Relaxed point defects in TaSbO5 (Cc)

Each is one defect in a periodic cell, named by the atoms that it adds and removes. Nearby atoms may have rearranged, and its site needn't be the most stable one. Unless it was free, the lattice is the bulk crystal's, which may come from another functional.

One O vacancy (O59Sb12Ta12), relaxed in HSE06:
83
Lattice="5.1444 -7.2167 5.3492 10.2887 0 10.6984 2.5353 -7.2167 15.9368" pbc="T T T"
Sb 3.758 -3.706 3.919
O 2.612 -1.857 4.707
O 4.77 -6.603 6.597
O 4.773 -1.909 6.627
Ta 6.523 -5.984 6.785
Ta 6.501 -1.24 6.772
O 5.988 -4.451 7.82
O 3.181 -5.05 8.055
O 6.947 -6.787 8.676
O 6.97 -2.019 8.684
Sb 8.786 -6.025 9.188
Sb 8.801 -1.229 9.156
O 4.158 -2.87 9.318
Ta 5.916 -8.387 9.438
Ta 5.867 -3.568 9.444
O 7.849 -4.419 10.022
O 5.327 -5.092 10.468
O 2.491 -4.482 10.764
O 8.913 -6.77 10.931
O 8.861 -1.991 10.902
O 6.311 -2.765 11.34
O 6.275 -7.521 11.372
Sb 8.121 -8.302 11.819
Sb 8.149 -3.558 11.827
O 3.513 -6.733 11.945
O 9.963 -4.261 12.002
Ta 5.199 -6.002 12.078
Ta 11.69 -3.607 12.168
O 7.199 -9.941 12.658
O 7.206 -5.144 12.689
O 11.08 -6.964 13.197
O 11.138 -2.047 13.169
O 8.249 -7.561 13.562
O 8.283 -2.755 13.55
O 12.002 -4.501 13.944
O 5.649 -6.822 13.99
Sb 7.491 -10.81 14.447
Sb 7.474 -6.047 14.487
Ta 4.557 -8.389 14.742
Ta 10.996 -5.971 14.742
O 9.278 -5.307 14.7
O 6.537 -9.252 15.329
O 13.044 -6.773 15.371
O 10.458 -2.707 15.817
O 10.534 -7.495 15.889
O 7.577 -6.871 16.204
O 4.989 -7.555 16.631
O 11.562 -5.119 16.637
Sb 6.811 -8.39 17.148
Sb 13.189 -6.122 17.235
O 8.625 -9.12 17.312
Ta 10.334 -8.451 17.444
O 5.903 -9.982 18.023
O 12.331 -7.619 18.064
O 9.84 -11.687 18.473
O 9.836 -6.916 18.493
O 7.007 -12.39 18.761
O 6.935 -7.543 18.85
O 10.862 -9.239 19.335
O 10.844 -4.454 19.292
O 8.126 -10.017 19.929
Sb 12.679 -8.483 19.874
O 14.451 -7.693 20.025
Ta 9.772 -10.77 20.073
Ta 9.7 -5.972 20.079
O 11.71 -11.665 20.698
O 11.708 -6.879 20.655
O 9.144 -12.283 21.133
O 9.179 -7.496 21.141
O 12.778 -9.279 21.589
O 10.186 -9.974 21.992
Sb 11.998 -5.984 22.425
Sb 12.004 -10.799 22.495
O 13.816 -11.534 22.702
Ta 15.514 -10.798 22.778
O 11.027 -12.369 23.318
O 11.018 -7.565 23.317
O 14.977 -9.298 23.827
O 12.108 -9.981 24.21
O 13.138 -12.508 25.304
O 13.136 -7.702 25.313
O 14.337 -9.911 26.473
O 15.323 -12.375 27.282
